Relaxed structures: Pm-3m LaMg(100) on Fm-3m TaC(100)

5 cells of LaMg(100) on 8 of TaC(100), with [02-1] along [001]; the film is strained by +0.5% and +0.5% in the plane and −0.9% along its normal. The learned potential PET-MAD placed the film on the substrate, for up to three pairs of terminations. DFT then relaxed up to 6 Å on each side of the interface, with the rest of the substrate held and the rest of the film rigid, and the same atoms of each slab alone.

The interface (48 C, 15 La, 15 Mg and 48 Ta atoms), relaxed in r2SCAN+rVV10:
126
Lattice="6.3008 6.3008 0 -6.3008 6.3008 0 0 0 35.84" pbc="T T F"
C 0.004 0.003 6.691
C -3.147 3.153 6.691
C 0.004 3.153 6.691
C 3.154 3.153 6.691
C -3.147 6.303 6.691
C 0.004 6.303 6.691
C 3.154 6.303 6.691
C 0.004 9.454 6.691
Ta -1.571 1.579 6.914
Ta 1.579 1.579 6.914
Ta -4.721 4.73 6.914
Ta -1.571 4.73 6.914
Ta 1.579 4.73 6.914
Ta 4.73 4.73 6.914
Ta -1.571 7.88 6.914
Ta 1.579 7.88 6.914
C -1.575 1.576 8.972
C 1.576 1.576 8.972
C -4.725 4.726 8.972
C -1.575 4.726 8.972
C 1.576 4.726 8.972
C 4.726 4.726 8.972
C -1.575 7.876 8.972
C 1.576 7.876 8.972
Ta 0 0 9.051
Ta -3.15 3.15 9.051
Ta 0 3.15 9.051
Ta 3.151 3.15 9.051
Ta -3.15 6.301 9.051
Ta 0 6.301 9.051
Ta 3.151 6.301 9.051
Ta 0 9.451 9.051
C 0 0 11.223
Ta -1.575 1.575 11.223
Ta 1.575 1.575 11.223
C -3.15 3.15 11.223
C 0 3.15 11.223
C 3.15 3.15 11.223
Ta -4.726 4.726 11.223
Ta -1.575 4.726 11.223
Ta 1.575 4.726 11.223
Ta 4.726 4.726 11.223
C -3.15 6.301 11.223
C 0 6.301 11.223
C 3.15 6.301 11.223
Ta -1.575 7.876 11.223
Ta 1.575 7.876 11.223
C 0 9.451 11.223
C -4.727 4.728 13.432
C -1.571 4.734 13.433
C 1.575 4.728 13.444
C 4.728 4.735 13.437
C -4.726 7.873 13.44
C -1.574 7.868 13.433
C 1.572 7.871 13.433
C 4.728 7.868 13.442
Ta -3.112 3.162 13.477
Ta -0.04 3.158 13.483
Ta -3.112 6.291 13.487
Ta -0.042 6.296 13.497
Ta 3.19 6.291 13.499
Ta 6.264 6.29 13.489
Ta -3.104 9.454 13.482
Ta -0.044 9.46 13.484
C 0.009 0.009 15.691
Ta -1.574 1.624 15.688
Ta 1.573 1.635 15.678
C 0.015 3.15 15.713
C 3.136 3.152 15.702
Ta -1.574 4.654 15.661
Ta 1.59 4.682 15.68
C -3.157 6.307 15.679
C 0.008 6.301 15.678
C 3.15 6.302 15.704
Ta -1.577 7.939 15.661
Ta 1.605 7.922 15.659
C 0.017 9.45 15.678
C 3.145 9.45 15.684
Ta -1.589 10.978 15.666
Ta 1.573 10.991 15.652
Ta -3.147 3.157 17.81
Ta -6.3 6.299 17.803
Ta -3.15 6.306 17.781
Ta -0.008 6.301 17.777
Ta 3.162 6.296 17.828
Ta -3.146 9.443 17.833
Ta 0.01 9.459 17.803
Ta 0.008 3.154 17.853
C -4.715 4.725 17.933
C -1.576 4.748 17.898
C -1.566 7.878 17.906
C 1.565 7.871 17.891
C -1.56 11.03 17.948
C -1.578 1.58 18
C 1.58 4.728 18.012
C -4.725 7.857 17.988
Mg -1.622 4.965 20.081
Mg 1.435 7.719 20.077
Mg -1.669 8.114 20.108
Mg 1.803 10.665 20.167
Mg -1.243 11.201 20.191
La -1.658 1.832 20.689
La 1.775 4.484 20.696
La -4.84 7.524 20.694
La -0.531 6.438 22.648
La 0.094 9.314 22.558
Mg 2.508 7.124 23.034
Mg -3.455 4.746 23.214
Mg -2.955 8.614 23.421
Mg -0.016 3.219 23.54
Mg 5.199 5.956 23.463
La 2.503 4.691 25.678
La -1.278 5.952 25.678
La -5.058 7.212 25.678
La 3.763 8.472 25.678
La -0.018 9.732 25.678
Mg -0.015 3.429 27.602
Mg -3.795 4.689 27.602
Mg 5.026 5.949 27.602
Mg 1.245 7.209 27.602
Mg -2.535 8.469 27.602
La 2.505 4.686 29.429
La -1.276 5.946 29.429
La -5.056 7.206 29.429
La 3.765 8.466 29.429
La -0.016 9.726 29.429

The strained slab of Pm-3m LaMg(100) alone (15 La and 15 Mg atoms), relaxed in r2SCAN+rVV10:
30
Lattice="6.3008 6.3008 0 -6.3008 6.3008 0 0 0 23.04" pbc="T T F"
Mg 0.192 3.459 6.609
Mg -3.596 4.687 6.615
Mg 5.212 5.946 6.619
Mg 1.454 7.231 6.624
Mg -2.315 8.505 6.619
La -1.073 5.964 8.649
La -4.854 7.228 8.642
La 2.703 4.703 8.655
La 3.979 8.489 8.65
La 0.192 9.749 8.655
Mg -3.591 4.709 10.648
Mg 5.23 5.968 10.648
Mg 1.45 7.228 10.648
Mg -2.333 8.485 10.647
Mg 0.19 3.445 10.65
La 2.709 4.709 12.586
La -1.071 5.969 12.586
La -4.852 7.229 12.586
La 3.969 8.489 12.586
La 0.189 9.749 12.586
Mg 0.192 3.446 14.51
Mg -3.589 4.706 14.51
Mg 5.232 5.966 14.51
Mg 1.452 7.226 14.51
Mg -2.329 8.486 14.51
La 2.711 4.703 16.338
La -1.069 5.963 16.338
La -4.85 7.223 16.338
La 3.971 8.483 16.338
La 0.191 9.743 16.338

The strained slab of Pm-3m LaMg(100) alone (15 La and 15 Mg atoms), relaxed in r2SCAN+rVV10:
30
Lattice="6.3008 6.3008 0 -6.3008 6.3008 0 0 0 23.04" pbc="T T F"
La 0.947 2.839 6.725
La -2.834 4.099 6.725
La 2.207 6.619 6.725
La -1.574 7.879 6.725
La -0.313 11.66 6.725
Mg -1.574 1.578 8.552
Mg 3.467 4.098 8.552
Mg -0.313 5.358 8.552
Mg -4.094 6.618 8.552
Mg 0.947 9.139 8.552
La 0.948 2.837 10.437
La -2.833 4.098 10.437
La 2.208 6.618 10.437
La -1.572 7.878 10.437
La -0.312 11.658 10.437
Mg -1.573 1.579 12.404
Mg 3.468 4.099 12.404
Mg -0.312 5.359 12.404
Mg -4.093 6.619 12.404
Mg 0.948 9.139 12.404
La 0.946 2.837 14.371
La -2.834 4.097 14.371
La 2.206 6.617 14.371
La -1.574 7.877 14.371
La -0.314 11.658 14.371
Mg -1.573 1.572 16.327
Mg 3.468 4.092 16.327
Mg -0.313 5.353 16.327
Mg -4.093 6.613 16.327
Mg 0.948 9.133 16.327
